Relaxed structures from a DFT study of cyclo[CH(SiI2)CHCHCHCH] adsorbed on Co/Si-terminated CoSi(100)

They can include metastable forms and reference structures, such as a clean host or a free molecule. Learned potentials proposed many of the starting structures, and made any amorphous part.

A slab (C5Co48H5I2Si49), relaxed in rev-vdW-DF2 with the first 48 atoms held:
109
Lattice="12.4992 0 0 -3.1248 9.3744 0 0 0 25" pbc="T T F"
Co 0 2.219 6
Co 6.25 2.219 6
Co 3.125 5.344 6
Co 9.374 5.344 6
Co 0 8.469 6
Co 6.25 8.469 6
Si 0.983 0 6.055
Si 7.232 0 6.055
Si 4.107 3.125 6.055
Si 10.357 3.125 6.055
Si 0.983 6.25 6.055
Si 7.232 6.25 6.055
Si 4.687 0.58 6.874
Si 10.937 0.58 6.874
Co 2.468 1.562 6.929
Co 8.718 1.562 6.929
Si 1.562 3.704 6.874
Si 7.812 3.704 6.874
Co -0.657 4.687 6.929
Co 5.593 4.687 6.929
Si -1.562 6.829 6.874
Si 4.687 6.829 6.874
Co 2.468 7.812 6.929
Co 8.718 7.812 6.929
Co 4.687 2.468 8.21
Co 10.937 2.468 8.21
Co 1.562 5.593 8.21
Co 7.812 5.593 8.21
Co -1.562 8.718 8.21
Co 4.687 8.718 8.21
Si 0.58 1.562 8.264
Si 6.829 1.562 8.264
Si 3.704 4.687 8.264
Si 9.954 4.687 8.264
Si 0.58 7.812 8.264
Si 6.829 7.812 8.264
Co 5.344 0 9.139
Co 11.594 0 9.139
Si 3.125 0.983 9.084
Si 9.374 0.983 9.084
Co 2.219 3.125 9.139
Co 8.469 3.125 9.139
Si 0 4.107 9.084
Si 6.25 4.107 9.084
Co -0.906 6.25 9.139
Co 5.344 6.25 9.139
Si 3.125 7.232 9.084
Si 9.374 7.232 9.084
Co 0.014 2.205 10.408
Co 6.266 2.226 10.435
Co 9.382 5.326 10.425
Co 3.139 5.354 10.429
Co 0.014 8.461 10.419
Co 6.259 8.481 10.437
Si 7.243 0.029 10.501
Si 4.11 3.13 10.484
Si 10.35 3.111 10.497
Si 0.982 6.25 10.484
Si 7.237 6.253 10.48
Si -2.139 9.368 10.489
Si 4.691 0.569 11.316
Si 10.951 0.561 11.293
Co 2.485 1.534 11.29
Si 1.561 3.678 11.29
Si 7.832 3.697 11.337
Co -0.65 4.648 11.301
Co 5.582 4.709 11.309
Si -1.551 6.805 11.293
Si 4.707 6.85 11.304
Co 2.476 7.833 11.326
Co 8.755 7.768 11.296
Co 8.713 1.56 11.422
Co 4.712 2.465 12.61
Co 10.979 2.454 12.589
Co 1.574 5.573 12.592
Co 7.838 5.61 12.598
Co -1.484 8.733 12.607
Co 4.765 8.748 12.69
Si 0.608 1.558 12.848
Si 6.823 1.607 12.816
Si 3.731 4.639 12.845
Si 9.947 4.644 12.842
Si 0.6 7.768 12.818
Si 6.887 7.78 12.839
Co 8.544 9.281 13.349
Co 2.209 3.063 13.407
Si 6.256 4.124 13.415
Co -0.927 6.173 13.395
Si 3.135 7.07 13.357
Si 3.171 0.954 13.468
Si 0.073 4.038 13.453
Co 5.29 6.216 13.501
Si 9.488 7.159 13.458
Si 9.59 0.861 13.607
Co 2.277 9.238 13.598
Co 8.401 3.083 13.678
Si 4.149 9.06 14.815
C 9.444 1.233 15.538
C 9.677 2.721 15.472
H 10.67 3.164 15.518
C 7.422 2.457 15.56
H 6.368 2.69 15.731
C 8.47 3.427 15.669
C 7.96 1.093 15.915
H 8.367 4.485 15.912
I 4.324 0.131 15.971
I 5.048 6.915 16.073
H 10.149 0.654 16.151
H 7.796 0.869 16.986

A slab (C5Co48H5I2Si49), relaxed in rev-vdW-DF2 with the first 48 atoms held:
109
Lattice="12.4992 0 0 -3.1248 9.3744 0 0 0 25" pbc="T T F"
Co 0 2.219 6
Co 6.25 2.219 6
Co 3.125 5.344 6
Co 9.374 5.344 6
Co 0 8.469 6
Co 6.25 8.469 6
Si 0.983 0 6.055
Si 7.232 0 6.055
Si 4.107 3.125 6.055
Si 10.357 3.125 6.055
Si 0.983 6.25 6.055
Si 7.232 6.25 6.055
Si 4.687 0.58 6.874
Si 10.937 0.58 6.874
Co 2.468 1.562 6.929
Co 8.718 1.562 6.929
Si 1.562 3.704 6.874
Si 7.812 3.704 6.874
Co -0.657 4.687 6.929
Co 5.593 4.687 6.929
Si -1.562 6.829 6.874
Si 4.687 6.829 6.874
Co 2.468 7.812 6.929
Co 8.718 7.812 6.929
Co 4.687 2.468 8.21
Co 10.937 2.468 8.21
Co 1.562 5.593 8.21
Co 7.812 5.593 8.21
Co -1.562 8.718 8.21
Co 4.687 8.718 8.21
Si 0.58 1.562 8.264
Si 6.829 1.562 8.264
Si 3.704 4.687 8.264
Si 9.954 4.687 8.264
Si 0.58 7.812 8.264
Si 6.829 7.812 8.264
Co 5.344 0 9.139
Co 11.594 0 9.139
Si 3.125 0.983 9.084
Si 9.374 0.983 9.084
Co 2.219 3.125 9.139
Co 8.469 3.125 9.139
Si 0 4.107 9.084
Si 6.25 4.107 9.084
Co -0.906 6.25 9.139
Co 5.344 6.25 9.139
Si 3.125 7.232 9.084
Si 9.374 7.232 9.084
Co 0.007 2.214 10.421
Co 6.258 2.213 10.43
Co 9.389 5.337 10.421
Co 3.143 5.361 10.415
Co 0.008 8.484 10.423
Co 6.267 8.46 10.422
Si 0.976 0.006 10.501
Si 7.236 0 10.491
Si 4.104 3.107 10.498
Si 10.362 3.116 10.502
Si 7.239 6.249 10.489
Si 0.984 6.269 10.484
Si 4.677 0.563 11.348
Si 10.942 0.561 11.312
Co 8.742 1.52 11.307
Co 2.461 1.553 11.34
Si 1.56 3.711 11.277
Si 7.836 3.681 11.287
Co -0.64 4.662 11.31
Co 5.609 4.656 11.317
Si -1.559 6.811 11.297
Si 4.733 6.814 11.312
Co 2.463 7.843 11.347
Co 8.733 7.781 11.316
Co 4.69 2.412 12.619
Co 10.998 2.486 12.625
Co 1.604 5.636 12.584
Co 7.86 5.591 12.598
Co -1.518 8.717 12.605
Co 4.745 8.714 12.602
Si 3.714 4.668 12.736
Si 0.609 7.819 12.836
Si 6.85 1.497 12.85
Si 0.619 1.565 12.902
Si 9.988 4.663 12.869
Si 6.849 7.747 12.9
Co 8.469 3.047 13.385
Co 2.268 3.119 13.43
Si 6.37 3.985 13.419
Co -0.906 6.191 13.403
Si 3.237 7.149 13.41
Co 8.459 9.311 13.406
Si 9.472 0.93 13.473
Si 0.13 4.087 13.47
Co 5.331 6.088 13.482
Si 9.469 7.18 13.463
Si 3.047 0.938 13.629
Co 2.267 9.26 13.684
Si 3.227 3.2 15.405
C 1.188 8.674 15.439
C 3.334 0.448 15.516
C 5.572 1.197 15.598
H 0.887 7.635 15.592
H 6.447 1.843 15.699
C 2.513 9.156 15.684
C 4.187 1.636 16.017
I 4.916 5.286 15.979
H 3.384 8.568 15.976
H 2.402 0.261 16.068
H 4.188 1.67 17.127
I 1.624 3.548 17.351

A slab (C5Co48H5I2Si49), relaxed in rev-vdW-DF2 with the first 48 atoms held:
109
Lattice="12.4992 0 0 -3.1248 9.3744 0 0 0 25" pbc="T T F"
Co 0 2.219 6
Co 6.25 2.219 6
Co 3.125 5.344 6
Co 9.374 5.344 6
Co 0 8.469 6
Co 6.25 8.469 6
Si 0.983 0 6.055
Si 7.232 0 6.055
Si 4.107 3.125 6.055
Si 10.357 3.125 6.055
Si 0.983 6.25 6.055
Si 7.232 6.25 6.055
Si 4.687 0.58 6.874
Si 10.937 0.58 6.874
Co 2.468 1.562 6.929
Co 8.718 1.562 6.929
Si 1.562 3.704 6.874
Si 7.812 3.704 6.874
Co -0.657 4.687 6.929
Co 5.593 4.687 6.929
Si -1.562 6.829 6.874
Si 4.687 6.829 6.874
Co 2.468 7.812 6.929
Co 8.718 7.812 6.929
Co 4.687 2.468 8.21
Co 10.937 2.468 8.21
Co 1.562 5.593 8.21
Co 7.812 5.593 8.21
Co -1.562 8.718 8.21
Co 4.687 8.718 8.21
Si 0.58 1.562 8.264
Si 6.829 1.562 8.264
Si 3.704 4.687 8.264
Si 9.954 4.687 8.264
Si 0.58 7.812 8.264
Si 6.829 7.812 8.264
Co 5.344 0 9.139
Co 11.594 0 9.139
Si 3.125 0.983 9.084
Si 9.374 0.983 9.084
Co 2.219 3.125 9.139
Co 8.469 3.125 9.139
Si 0 4.107 9.084
Si 6.25 4.107 9.084
Co -0.906 6.25 9.139
Co 5.344 6.25 9.139
Si 3.125 7.232 9.084
Si 9.374 7.232 9.084
Co 0.014 2.213 10.428
Co 6.248 2.203 10.439
Co 9.385 5.339 10.416
Co 3.136 5.353 10.419
Co 0.014 8.485 10.422
Co 6.271 8.461 10.419
Si 0.985 0.015 10.498
Si 7.238 0.003 10.492
Si 4.105 3.109 10.495
Si 10.361 3.118 10.493
Si 0.981 6.268 10.472
Si 7.238 6.252 10.488
Si 4.689 0.56 11.346
Si 10.944 0.563 11.309
Co 8.751 1.521 11.305
Si 1.555 3.703 11.311
Si 7.832 3.68 11.278
Co 5.595 4.643 11.332
Co -0.658 4.672 11.286
Si -1.567 6.82 11.287
Si 4.739 6.82 11.296
Co 2.464 7.839 11.342
Co 8.737 7.79 11.313
Co 2.475 1.577 11.37
Co 10.998 2.502 12.624
Co 1.568 5.627 12.577
Co 7.858 5.595 12.588
Co -1.516 8.727 12.605
Co 4.756 8.71 12.597
Co 4.694 2.393 12.686
Si 3.669 4.726 12.702
Si 0.609 1.567 12.844
Si 0.607 7.804 12.81
Si 6.871 1.469 12.867
Si 9.976 4.679 12.876
Si 6.861 7.758 12.91
Co 8.465 3.041 13.372
Si 6.391 3.991 13.417
Co -0.931 6.219 13.393
Si 3.243 7.133 13.391
Co 8.462 9.325 13.411
Si 9.48 0.931 13.47
Si 0.031 4.124 13.463
Co 5.33 6.121 13.45
Si 9.457 7.19 13.464
Si 3.034 0.886 13.621
Co 2.25 3.147 13.565
Co 2.304 9.213 13.705
Si 4.151 3.049 14.784
C 1.124 8.605 15.401
C 3.446 0.5 15.511
H 0.664 7.617 15.47
C 5.801 0.878 15.606
C 2.501 8.847 15.687
H 6.763 1.375 15.757
C 4.489 1.563 15.934
I 1.191 3.403 15.967
I 5.036 5.261 15.981
H 3.25 8.112 15.984
H 2.546 0.463 16.143
H 4.425 1.816 17.009
